Relaxed structures from a DFT study of these cases:
- tetrakis(tert-butoxo)hafnium adsorbed on a full inhibitor layer of ethanol (bound by EtOH + OH* → C2H5O* + H2O; 5.9 per nm²) on amorphous HfO2 with 6.7 OH per nm²
- the reaction [C2H5O]* + Hf(OtBu)4 → OtBu* + [C2H5O]Hf(OtBu)3 (Hf(OtBu)4 = tetrakis(tert-butoxo)hafnium) at a full inhibitor layer of ethanol (bound by EtOH + OH* → C2H5O* + H2O; 5.9 per nm²) on amorphous HfO2 with 6.7 OH per nm²
- the reaction O-H* + Hf(OtBu)4 → O-Hf(OtBu)3* + tBuOH (Hf(OtBu)4 = tetrakis(tert-butoxo)hafnium) at a full inhibitor layer of ethanol (bound by EtOH + OH* → C2H5O* + H2O; 5.9 per nm²) on amorphous HfO2 with 6.7 OH per nm²
- tetrakis(tert-butoxo)hafnium adsorbed on a full inhibitor layer of ethanol (bound by EtOH + OH* → C2H5O* + H2O; 5.9 per nm²), less one molecule per cell, on amorphous HfO2 with 6.7 OH per nm²
- the reaction [C2H5O]* + Hf(OtBu)4 → OtBu* + [C2H5O]Hf(OtBu)3 (Hf(OtBu)4 = tetrakis(tert-butoxo)hafnium) at a full inhibitor layer of ethanol (bound by EtOH + OH* → C2H5O* + H2O; 5.9 per nm²), less one molecule per cell, on amorphous HfO2 with 6.7 OH per nm²
- the reaction O-H* + Hf(OtBu)4 → O-Hf(OtBu)3* + tBuOH (Hf(OtBu)4 = tetrakis(tert-butoxo)hafnium) at a full inhibitor layer of ethanol (bound by EtOH + OH* → C2H5O* + H2O; 5.9 per nm²), less one molecule per cell, on amorphous HfO2 with 6.7 OH per nm²

They can include metastable forms and reference structures, such as a clean host or a free molecule. Learned potentials proposed many of the starting structures, and made any amorphous part.

A slab (C30H78Hf29O67), relaxed in r2SCAN+rVV10 with the first 49 atoms held:
204
Lattice="11.0452 0 0 -0.3012 10.8186 0 0 0 35" pbc="T T F"
H 3.936 6.808 6
O 4.147 7.473 6.655
H 0.503 1.544 7.021
H 2.618 3.776 7.005
O 1.034 0.885 7.479
O 1.971 3.436 7.627
H 6.892 8.544 7.691
O 1.544 9.102 7.869
O 9.528 8.735 8.066
Hf 3.057 7.979 8.209
H 4.377 10.627 8.22
O 2.018 6.307 8.3
O 4.565 9.685 8.311
O 6.901 8.257 8.61
Hf -0.088 9.996 8.559
O 10.165 4.413 8.75
Hf 2.333 1.742 8.914
O 4.261 1.958 8.916
Hf 1.026 4.792 8.981
H 6.879 6.044 8.958
O 9.872 0.572 9.287
O 6.962 5.309 9.578
O 7.571 2.533 9.751
Hf 8.725 8.243 9.782
O 1.72 0.124 9.932
Hf 5.617 9.168 10.042
O 1.548 3.061 10.13
Hf 8.717 4.309 10.109
O 3.958 7.954 10.117
Hf 5.618 2.347 10.356
O 9.403 6.454 10.389
O 10.53 9.066 10.431
O 5.564 0.263 10.567
Hf 8.797 1.012 10.78
O 7.66 9.826 10.836
O 0.983 5.385 10.872
O 5.046 4.194 10.951
O 6.887 7.56 10.973
O 9.74 2.813 11.216
Hf 6.206 5.764 11.69
O 1.466 8.172 11.661
Hf 0.733 10.249 11.7
Hf -0.152 6.857 11.828
Hf 0.517 3.438 11.92
O 7.726 4.499 11.956
O 4.279 2.079 12.061
O 6.846 1.814 12.203
Hf 3.387 7.977 12.179
O 5.192 9.052 12.168
O 9.979 0.192 12.254
O 1.021 1.505 12.356
O 4.163 6.126 12.356
Hf 5.204 0.316 12.64
O 10.259 5.041 12.563
O 2.78 10.158 12.589
Hf 4.031 3.936 12.788
O 9.395 8.125 12.788
Hf 7.363 8.669 12.76
O 2.063 4.161 13.226
O 6.784 6.867 13.434
O 6.711 10.468 13.479
Hf 7.401 3.199 13.601
O 5.749 4.337 13.606
O 0.432 9.906 13.727
O 0.407 6.869 13.895
Hf 10.754 1.06 13.979
O -0.072 3.139 14.154
O 8.82 1.769 14.317
O 2.991 8.025 14.291
O 4.462 0.095 14.526
Hf 10.161 5.161 14.539
Hf 10.105 8.604 14.722
Hf 2.259 10.064 14.729
O 3.753 2.785 14.757
O 6.422 1.907 14.937
O 8.209 4.71 14.891
O 7.865 8.756 14.903
Hf 7.865 0.177 15.147
O 1.539 1.186 15.076
Hf 1.812 3.31 15.109
Hf 7.375 6.656 15.437
Hf 1.823 6.8 15.438
O 9.58 10.533 15.384
O 9.5 6.841 15.501
H 4.917 5.691 15.585
O 0.65 5.04 15.765
O 0.96 8.608 15.848
Hf 4.762 1.529 15.908
O 3.067 5.026 15.909
O 5.56 6.196 16.101
O 3.176 10.745 16.66
O 6.572 0.274 16.78
H 0.209 1.814 16.805
H 7.129 3.203 16.784
O 1.672 3.154 17.332
O 7.614 7.197 17.384
H 10.676 3.332 17.506
H 6.54 4.696 17.507
H 9.026 8.699 17.528
C 0.385 2.548 17.598
O 4.457 3.028 17.589
O 2.202 6.633 17.595
H 2.292 1.216 17.704
C 6.828 3.668 17.722
C 2.666 0.203 17.793
H 6.754 9.383 17.842
H 1.506 10.352 17.771
H 9.043 0.099 17.898
Hf 2.985 4.67 17.859
H 9.607 7.079 17.858
C 8.741 7.736 17.998
H 2.835 8.539 17.962
H 0.387 8.735 17.96
C 6.623 10.458 18.012
C 5.679 2.927 18.37
H 7.703 3.685 18.377
H 5.322 6.782 18.393
H 5.919 1.866 18.488
C 2.244 7.769 18.462
C 8.188 0.288 18.557
H 8.053 1.369 18.632
H 0.011 5.412 18.558
H 5.797 10.576 18.721
H 0.452 0.761 18.838
C 0.869 8.285 18.823
C 0.312 1.835 18.942
C 3.418 0.094 19.099
H 4.181 0.87 19.177
H 0.244 7.475 19.176
H 3.595 9.94 19.232
H 10.292 4 19.303
H 10.381 1.99 19.406
H 5.503 3.306 19.377
O 4.307 5.276 19.391
H 6.325 5.752 19.393
C 5.362 6.267 19.355
H 2.784 7.47 19.362
C 10.684 4.993 19.495
C 8.523 7.969 19.482
H 8.15 10.729 19.546
H 1.079 2.222 19.613
H 0.948 9.022 19.629
H 7.681 8.634 19.655
H 9.845 5.605 19.825
H 2.728 0.262 19.925
O 2.011 4.625 19.972
H 8.301 7.026 19.982
H 9.407 8.41 19.951
H 7.798 3.329 20.308
C 5.223 7.216 20.527
H 5.969 8.007 20.459
C 0.72 4.957 20.572
H 4.24 7.686 20.553
H 1.468 7.005 20.777
H 7.088 1.971 21.194
H 7.717 5.619 21.219
H 0.248 2.93 21.26
C 7.669 2.89 21.296
Hf 3.755 4.361 21.316
C 0.81 6.314 21.292
H -0.179 6.769 21.373
H 4.228 0.033 21.519
H 5.381 6.699 21.477
H 1.694 0.335 21.634
C 0.334 3.94 21.648
O 3.146 2.543 21.675
H 8.656 2.636 21.688
O 5.63 4.07 21.751
H 10.412 4.234 22.061
C 6.951 3.87 22.222
C 7.668 5.216 22.23
H 5.271 1.204 22.332
H 1.203 6.174 22.29
C 4.363 0.61 22.433
H 1.056 3.938 22.465
C 1.864 0.747 22.629
H 8.683 5.123 22.618
C 3.173 1.535 22.681
O 3.283 5.477 22.803
H 1.019 1.389 22.882
H 7.132 5.929 22.859
H 2.387 7.97 22.941
H 4.154 8.017 23.021
H 1.592 10.736 23.341
H 4.189 10.731 23.264
C 6.922 3.301 23.64
C 3.25 7.754 23.572
H 6.437 2.325 23.66
H 7.942 3.18 24.014
C 3.278 6.28 23.977
C 3.301 2.198 24.052
H 4.219 2.784 24.107
H 2.454 2.864 24.222
H 5.424 6.166 24.17
H 6.388 3.971 24.312
H 1.123 6.166 24.29
H 3.195 8.386 24.461
H 3.317 1.45 24.848
C 2.049 5.934 24.817
C 4.539 5.987 24.78
H 2.05 4.872 25.066
H 4.544 4.947 25.108
H 2.06 6.504 25.748
H 4.589 6.629 25.662

A slab (C16H46Hf28O63), relaxed in r2SCAN+rVV10 with the first 49 atoms held:
153
Lattice="11.0452 0 0 -0.3012 10.8186 0 0 0 35" pbc="T T F"
H 3.936 6.808 6
O 4.147 7.473 6.655
H 0.503 1.544 7.021
H 2.618 3.776 7.005
O 1.034 0.885 7.479
O 1.971 3.436 7.627
H 6.892 8.544 7.691
O 1.544 9.102 7.869
O 9.528 8.735 8.066
Hf 3.057 7.979 8.209
H 4.377 10.627 8.22
O 2.018 6.307 8.3
O 4.565 9.685 8.311
O 6.901 8.257 8.61
Hf -0.088 9.996 8.559
O 10.165 4.413 8.75
Hf 2.333 1.742 8.914
O 4.261 1.958 8.916
Hf 1.026 4.792 8.981
H 6.879 6.044 8.958
O 9.872 0.572 9.287
O 6.962 5.309 9.578
O 7.571 2.533 9.751
Hf 8.725 8.243 9.782
O 1.72 0.124 9.932
Hf 5.617 9.168 10.042
O 1.548 3.061 10.13
Hf 8.717 4.309 10.109
O 3.958 7.954 10.117
Hf 5.618 2.347 10.356
O 9.403 6.454 10.389
O 10.53 9.066 10.431
O 5.564 0.263 10.567
Hf 8.797 1.012 10.78
O 7.66 9.826 10.836
O 0.983 5.385 10.872
O 5.046 4.194 10.951
O 6.887 7.56 10.973
O 9.74 2.813 11.216
Hf 6.206 5.764 11.69
O 1.466 8.172 11.661
Hf 0.733 10.249 11.7
Hf -0.152 6.857 11.828
Hf 0.517 3.438 11.92
O 7.726 4.499 11.956
O 4.279 2.079 12.061
O 6.846 1.814 12.203
Hf 3.387 7.977 12.179
O 5.192 9.052 12.168
O 9.975 0.19 12.257
O 1.008 1.498 12.359
O 4.173 6.124 12.359
Hf 5.174 0.301 12.64
O 10.258 5.034 12.558
O 2.782 10.194 12.562
Hf 4.04 3.951 12.822
O 9.395 8.127 12.81
Hf 7.363 8.646 12.774
O 2.066 4.047 13.167
O 6.778 6.844 13.475
O 6.724 10.444 13.478
Hf 7.436 3.166 13.592
O 5.778 4.327 13.657
O 0.441 9.921 13.726
O 0.426 6.85 13.855
Hf 10.768 1.076 13.987
O -0.061 3.154 14.182
O 3.026 8.112 14.243
O 8.84 1.768 14.312
O 4.477 0.011 14.548
Hf 10.238 5.132 14.529
Hf 10.155 8.624 14.732
Hf 2.245 10.085 14.748
O 3.814 2.745 14.817
O 8.281 4.707 14.866
O 6.48 1.863 14.958
O 7.86 8.707 14.964
Hf 7.87 0.163 15.14
O 1.512 1.229 15.106
Hf 1.867 3.339 15.119
H 5.521 5.23 15.12
O 3.233 5.19 15.236
Hf 1.923 6.777 15.305
O 9.581 10.517 15.372
Hf 7.528 6.615 15.459
O 9.552 6.832 15.49
O 0.746 5.04 15.764
O 0.978 8.609 15.826
Hf 4.812 1.452 15.928
O 5.716 5.631 16.015
O 3.335 0.005 16.711
O 6.508 0.109 16.726
H 7.763 2.994 17.116
Hf 4.077 4.935 17.129
O 2.422 3.54 17.225
O 2.789 6.658 17.232
H 6.089 8.945 17.339
O 5.065 3.002 17.378
O 7.74 6.781 17.468
H 1.905 1.139 17.677
H 9.689 6.151 17.725
H 2.732 8.636 17.721
C 2.427 0.187 17.802
H 0.5 3.036 17.797
C 6.219 9.946 17.766
H 1.367 10.217 17.754
H 8.371 9.835 17.879
H 7.303 4.453 17.996
H 9.425 7.866 17.958
C 7.384 3.366 18.071
C 1.318 3.69 18.135
H 0.945 4.715 18.066
C 8.977 6.877 18.142
H 0.485 7.701 18.177
C 2.626 7.673 18.22
C 6.047 2.74 18.399
H 5.367 10.134 18.425
H 6.157 1.656 18.5
C 7.518 10.026 18.538
H 8.11 3.123 18.853
C 1.286 7.568 18.903
H 3.437 7.569 18.931
H 7.945 0.198 18.981
O 4.518 5.373 18.993
C 3.152 0.151 19.133
H 3.859 0.982 19.218
H 6.322 7.137 19.241
H 5.651 3.118 19.338
H 7.542 9.279 19.331
H 3.398 10.035 19.26
H 1.172 6.593 19.383
C 1.706 3.352 19.555
C 8.906 6.642 19.64
H 1.873 2.286 19.688
H 1.186 8.34 19.671
H 2.621 3.881 19.823
H 4.929 8.047 19.847
H 8.454 5.675 19.858
H 2.44 0.233 19.957
H 9.922 6.639 20.044
C 5.618 7.231 20.068
H 0.913 3.667 20.238
H 8.34 7.409 20.165
C 4.885 5.903 20.268
H 6.698 4.713 20.369
H 2.93 6.769 20.717
C 5.817 4.916 20.974
H 6.16 7.504 20.976
H 5.297 3.977 21.175
C 3.661 6.099 21.164
H 3.174 5.148 21.381
H 6.143 5.331 21.93
H 3.98 6.535 22.114

A molecule (C14H32HfO4), relaxed in r2SCAN+rVV10:
51
C14H32HfO4
C 0.823 3.867 -1.611
C 1.404 2.731 -2.431
O 1.033 1.484 -1.916
H 1.18 3.815 -0.581
H -0.267 3.806 -1.598
H 1.112 4.835 -2.027
H 1.065 2.804 -3.471
H 2.5 2.798 -2.444
Hf 0.157 0.222 -0.755
C -3.427 2.015 0.718
C -2.086 1.508 1.239
C -2.283 0.338 2.199
C -1.309 2.633 1.915
O -1.332 1.051 0.131
H -3.958 1.211 0.207
H -4.051 2.38 1.536
H -3.27 2.829 0.01
H -2.858 0.641 3.076
H -2.816 -0.472 1.698
H -1.313 -0.038 2.531
H -0.339 2.263 2.256
H -1.14 3.448 1.21
H -1.852 3.026 2.777
C -2.032 -2.772 -0.799
C -1.024 -2.572 -1.928
C 0.094 -3.607 -1.838
C -1.715 -2.64 -3.285
O -0.447 -1.288 -1.796
H -2.517 -3.748 -0.867
H -1.53 -2.705 0.17
H -2.801 -1.997 -0.844
H 0.824 -3.439 -2.631
H -0.3 -4.621 -1.935
H 0.604 -3.522 -0.876
H -2.173 -3.619 -3.443
H -2.493 -1.877 -3.347
H -0.992 -2.461 -4.082
C 3.442 0.643 1.186
C 2.516 -0.549 1.412
C 2.062 -0.612 2.867
C 3.2 -1.85 1.003
O 1.369 -0.381 0.603
H 4.351 0.556 1.785
H 3.723 0.705 0.133
H 2.933 1.569 1.462
H 2.913 -0.748 3.537
H 1.372 -1.446 3.007
H 1.548 0.311 3.14
H 4.092 -2.029 1.605
H 3.491 -1.807 -0.047
H 2.516 -2.689 1.138

A slab (C28H74Hf29O67), relaxed in r2SCAN+rVV10 with the first 49 atoms held:
198
Lattice="11.0452 0 0 -0.3012 10.8186 0 0 0 35" pbc="T T F"
H 3.936 6.808 6
O 4.147 7.473 6.655
H 0.503 1.544 7.021
H 2.618 3.776 7.005
O 1.034 0.885 7.479
O 1.971 3.436 7.627
H 6.892 8.544 7.691
O 1.544 9.102 7.869
O 9.528 8.735 8.066
Hf 3.057 7.979 8.209
H 4.377 10.627 8.22
O 2.018 6.307 8.3
O 4.565 9.685 8.311
O 6.901 8.257 8.61
Hf -0.088 9.996 8.559
O 10.165 4.413 8.75
Hf 2.333 1.742 8.914
O 4.261 1.958 8.916
Hf 1.026 4.792 8.981
H 6.879 6.044 8.958
O 9.872 0.572 9.287
O 6.962 5.309 9.578
O 7.571 2.533 9.751
Hf 8.725 8.243 9.782
O 1.72 0.124 9.932
Hf 5.617 9.168 10.042
O 1.548 3.061 10.13
Hf 8.717 4.309 10.109
O 3.958 7.954 10.117
Hf 5.618 2.347 10.356
O 9.403 6.454 10.389
O 10.53 9.066 10.431
O 5.564 0.263 10.567
Hf 8.797 1.012 10.78
O 7.66 9.826 10.836
O 0.983 5.385 10.872
O 5.046 4.194 10.951
O 6.887 7.56 10.973
O 9.74 2.813 11.216
Hf 6.206 5.764 11.69
O 1.466 8.172 11.661
Hf 0.733 10.249 11.7
Hf -0.152 6.857 11.828
Hf 0.517 3.438 11.92
O 7.726 4.499 11.956
O 4.279 2.079 12.061
O 6.846 1.814 12.203
Hf 3.387 7.977 12.179
O 5.192 9.052 12.168
O 9.972 0.181 12.259
O 4.174 6.12 12.35
O 1 1.493 12.357
Hf 5.158 0.296 12.633
O 10.282 5.04 12.587
O 2.787 10.191 12.551
Hf 4.037 3.961 12.815
O 9.406 8.106 12.804
Hf 7.379 8.682 12.752
O 2.07 3.998 13.155
O 6.749 6.882 13.46
O 6.711 10.461 13.479
Hf 7.477 3.149 13.586
O 5.8 4.308 13.614
O 0.448 9.914 13.733
O 0.401 6.871 13.903
Hf 10.785 1.072 13.996
O -0.06 3.162 14.21
O 3.016 8.118 14.245
O 8.858 1.747 14.288
O 4.47 0.054 14.537
Hf 10.244 5.151 14.569
Hf 10.156 8.609 14.749
O 8.295 4.706 14.829
Hf 2.248 10.091 14.762
O 3.862 2.8 14.893
H 5.69 4.998 14.941
O 7.91 8.745 14.875
O 6.536 1.88 15.016
Hf 7.888 0.151 15.139
O 1.54 1.239 15.103
Hf 1.872 3.351 15.126
O 3.22 5.217 15.134
Hf 7.475 6.652 15.383
Hf 1.93 6.797 15.351
O 9.605 10.522 15.383
O 9.508 6.838 15.599
O 0.759 5.043 15.809
O 5.805 5.449 15.85
O 0.994 8.629 15.867
Hf 4.85 1.45 15.954
O 6.496 0.022 16.715
O 3.078 10.799 16.693
H 7.838 3.186 17.025
Hf 4.192 4.872 16.963
H 5.991 9.976 17.092
O 2.506 3.52 17.196
O 2.923 6.615 17.215
O 7.109 7.333 17.219
O 5.167 2.939 17.434
H 8.445 8.896 17.412
H 2.969 8.584 17.75
H 2.027 1.052 17.83
C 2.618 0.131 17.889
H 7.287 4.637 17.869
C 7.474 3.568 17.982
C 7.924 8.142 18.026
H 1.605 10.12 17.962
H 0.783 2.85 18.102
H 0.996 4.602 18.105
H 9.582 6.771 18.107
C 1.524 3.651 18.233
C 2.952 7.61 18.241
H 10.102 1.379 18.257
H 9.813 10.432 18.251
C 6.218 2.839 18.412
H 8.58 0.485 18.451
H 6.439 1.776 18.564
H 0.829 7.643 18.596
C 9.645 0.49 18.701
H 8.257 3.433 18.733
O 4.877 5.41 18.696
H 7.298 8.71 18.735
C 8.949 7.333 18.799
H 3.882 7.496 18.798
H 4.209 1.039 19.032
C 3.553 0.164 19.081
H 3.881 10.09 19.101
C 1.755 7.493 19.155
H 5.837 3.242 19.357
H 9.576 7.99 19.405
H 8.452 6.632 19.471
H 5.766 7.054 19.537
C 2.151 3.564 19.607
H 1.723 6.508 19.628
H 2.673 2.617 19.747
C 5.586 5.991 19.748
H 2.873 4.37 19.751
H 6.578 5.525 19.811
H 1.81 8.247 19.946
H 3.002 0.213 20.021
C 9.825 0.484 20.215
H 0.843 1.145 20.153
H 0.33 10.203 20.167
H 1.377 3.656 20.374
H 9.811 2.643 20.483
C 0.253 0.327 20.57
H 8.211 1.883 20.572
C 9.265 1.762 20.832
H 10.37 5.879 20.786
O 8.815 10.193 20.752
H 5.968 0.319 20.873
H 3.871 6.28 21.034
C 4.867 5.83 21.074
H 4.409 8.932 21.241
H 4.756 4.773 21.33
H 8.101 4.954 21.371
H 0.381 0.321 21.656
H 4.733 1.168 21.821
C 10.611 5.936 21.849
C 5.675 0.618 21.882
H 9.348 1.715 21.922
H 5.434 6.323 21.867
H 0.263 6.764 21.999
H 0.062 5.008 22.146
H 3.187 9.763 22.223
H 6.441 1.288 22.279
O 8.747 7.375 22.266
C 4.16 9.265 22.251
C 8.348 5.026 22.433
Hf 8.348 9.264 22.384
C 9.344 6.157 22.671
H 8.765 4.069 22.754
O 6.472 9.506 22.768
C 5.241 10.206 22.776
H 4.084 8.386 22.893
H 7.428 5.21 22.99
O 9.4 10.06 23.768
H 10.65 1.717 23.934
H 0.921 10.621 23.964
C 9.685 6.256 24.157
C 4.938 10.617 24.213
H 4.287 0.332 24.273
H 10.382 7.08 24.325
H 10.144 5.332 24.518
H 6.028 0.453 24.591
H 8.779 6.444 24.737
C 10.157 1.328 24.827
H 9.098 1.59 24.782
H 0.566 9.168 24.91
H 4.884 9.734 24.852
C 0.453 10.253 24.88
C 10.02 10.631 24.903
H 10.598 1.812 25.701
H 0.98 10.681 25.735
C 9.337 10.076 26.149
H 8.273 10.324 26.133
H 9.439 8.99 26.179
H 9.778 10.493 27.056

A slab (C28H74Hf29O67), relaxed in r2SCAN+rVV10 with the first 49 atoms held:
198
Lattice="11.0452 0 0 -0.3012 10.8186 0 0 0 35" pbc="T T F"
H 3.936 6.808 6
O 4.147 7.473 6.655
H 0.503 1.544 7.021
H 2.618 3.776 7.005
O 1.034 0.885 7.479
O 1.971 3.436 7.627
H 6.892 8.544 7.691
O 1.544 9.102 7.869
O 9.528 8.735 8.066
Hf 3.057 7.979 8.209
H 4.377 10.627 8.22
O 2.018 6.307 8.3
O 4.565 9.685 8.311
O 6.901 8.257 8.61
Hf -0.088 9.996 8.559
O 10.165 4.413 8.75
Hf 2.333 1.742 8.914
O 4.261 1.958 8.916
Hf 1.026 4.792 8.981
H 6.879 6.044 8.958
O 9.872 0.572 9.287
O 6.962 5.309 9.578
O 7.571 2.533 9.751
Hf 8.725 8.243 9.782
O 1.72 0.124 9.932
Hf 5.617 9.168 10.042
O 1.548 3.061 10.13
Hf 8.717 4.309 10.109
O 3.958 7.954 10.117
Hf 5.618 2.347 10.356
O 9.403 6.454 10.389
O 10.53 9.066 10.431
O 5.564 0.263 10.567
Hf 8.797 1.012 10.78
O 7.66 9.826 10.836
O 0.983 5.385 10.872
O 5.046 4.194 10.951
O 6.887 7.56 10.973
O 9.74 2.813 11.216
Hf 6.206 5.764 11.69
O 1.466 8.172 11.661
Hf 0.733 10.249 11.7
Hf -0.152 6.857 11.828
Hf 0.517 3.438 11.92
O 7.726 4.499 11.956
O 4.279 2.079 12.061
O 6.846 1.814 12.203
Hf 3.387 7.977 12.179
O 5.192 9.052 12.168
O 9.972 0.181 12.259
O 4.174 6.121 12.349
O 1 1.493 12.357
Hf 5.159 0.297 12.633
O 10.282 5.041 12.588
O 2.786 10.19 12.551
Hf 4.037 3.96 12.816
O 9.406 8.107 12.806
Hf 7.379 8.681 12.753
O 2.07 4.001 13.153
O 6.751 6.882 13.462
O 6.713 10.461 13.479
Hf 7.478 3.15 13.587
O 5.801 4.308 13.615
O 0.447 9.914 13.734
O 0.4 6.872 13.905
Hf 10.785 1.072 13.996
O -0.06 3.162 14.211
O 3.015 8.117 14.244
O 8.858 1.748 14.289
O 4.472 0.051 14.535
Hf 10.243 5.152 14.57
O 8.295 4.707 14.83
Hf 10.156 8.609 14.75
Hf 2.248 10.091 14.759
O 3.862 2.798 14.885
H 5.693 4.998 14.943
O 7.909 8.745 14.878
O 6.535 1.88 15.012
Hf 7.887 0.152 15.139
O 1.539 1.238 15.103
Hf 1.872 3.351 15.123
O 3.219 5.214 15.132
Hf 7.475 6.655 15.387
Hf 1.931 6.796 15.35
O 9.605 10.522 15.385
O 9.508 6.839 15.606
O 0.76 5.042 15.809
O 5.807 5.45 15.852
O 0.995 8.627 15.866
Hf 4.848 1.45 15.95
O 6.492 0.026 16.714
O 3.077 10.798 16.688
H 7.847 3.173 17.041
Hf 4.193 4.871 16.962
H 5.984 9.981 17.091
O 2.509 3.516 17.191
O 2.928 6.615 17.211
O 7.1 7.336 17.222
O 5.167 2.938 17.429
H 8.405 8.924 17.421
H 2.027 1.049 17.826
H 2.958 8.581 17.755
C 2.619 0.129 17.884
H 7.284 4.629 17.867
C 7.472 3.562 17.991
C 7.883 8.169 18.034
H 1.607 10.117 17.958
H 0.787 2.833 18.09
H 0.995 4.586 18.105
C 1.525 3.636 18.228
H 9.562 6.827 18.164
C 2.951 7.606 18.241
H 10.065 1.382 18.289
H 9.739 10.437 18.31
C 6.213 2.835 18.413
H 8.533 0.525 18.55
H 6.431 1.771 18.565
H 0.829 7.609 18.601
O 4.869 5.402 18.7
H 7.234 8.734 18.724
C 9.605 0.511 18.762
H 8.246 3.433 18.751
C 8.908 7.388 18.837
H 3.884 7.497 18.796
H 4.21 1.038 19.024
C 3.558 0.161 19.071
H 3.89 10.09 19.084
C 1.758 7.47 19.157
H 5.827 3.237 19.356
H 9.514 8.062 19.447
H 8.409 6.683 19.505
C 2.153 3.541 19.6
H 1.741 6.483 19.626
H 5.743 7.027 19.597
H 2.681 2.596 19.732
H 2.868 4.351 19.751
H 6.571 5.495 19.813
C 5.574 5.955 19.769
H 3.013 0.202 20.015
H 1.802 8.221 19.951
H 0.872 1.119 20.123
H 0.307 10.184 20.16
C 9.84 0.522 20.269
H 1.379 3.621 20.369
H 9.886 2.685 20.488
C 0.275 0.322 20.57
H 8.278 1.962 20.677
H 5.967 0.183 20.822
H 10.394 5.975 20.785
O 8.818 10.263 20.848
C 9.341 1.825 20.887
C 4.858 5.741 21.089
H 3.859 6.184 21.064
H 4.326 8.824 21.092
H 4.756 4.675 21.307
H 8.085 5.259 21.501
H 0.446 0.321 21.65
C 5.684 0.443 21.845
H 4.764 1.032 21.811
C 10.719 5.938 21.827
H 5.42 6.212 21.899
H 9.481 1.799 21.97
H 0.087 4.946 22.03
H 0.464 6.678 21.968
C 4.093 9.121 22.117
H 3.138 9.654 22.116
H 6.474 1.068 22.272
C 8.424 5.223 22.539
O 9.057 7.525 22.485
Hf 8.344 9.313 22.465
O 6.415 9.254 22.639
H 3.988 8.217 22.719
C 5.206 9.996 22.681
H 8.763 4.206 22.753
C 9.55 6.228 22.763
H 7.577 5.453 23.188
O 9.061 10.338 23.915
H 0.245 1.327 23.981
C 4.914 10.353 24.135
H 4.297 0.119 24.22
C 10.015 6.193 24.216
H 9.744 2.097 24.38
H 10.81 6.925 24.372
H 6.04 0.121 24.547
H 10.396 5.204 24.479
H 4.806 9.444 24.73
C 10.523 1.428 24.752
H 0.429 9.793 24.82
H 9.184 6.434 24.882
C 9.928 0.065 25.091
H 10.977 1.884 25.634
C 10.71 9.931 25.588
H 8.056 0.901 25.765
H 10.274 8.958 25.821
C 8.82 0.212 26.129
H 8.05 10.064 26.319
H 0.146 10.322 26.487
H 9.216 0.6 27.07
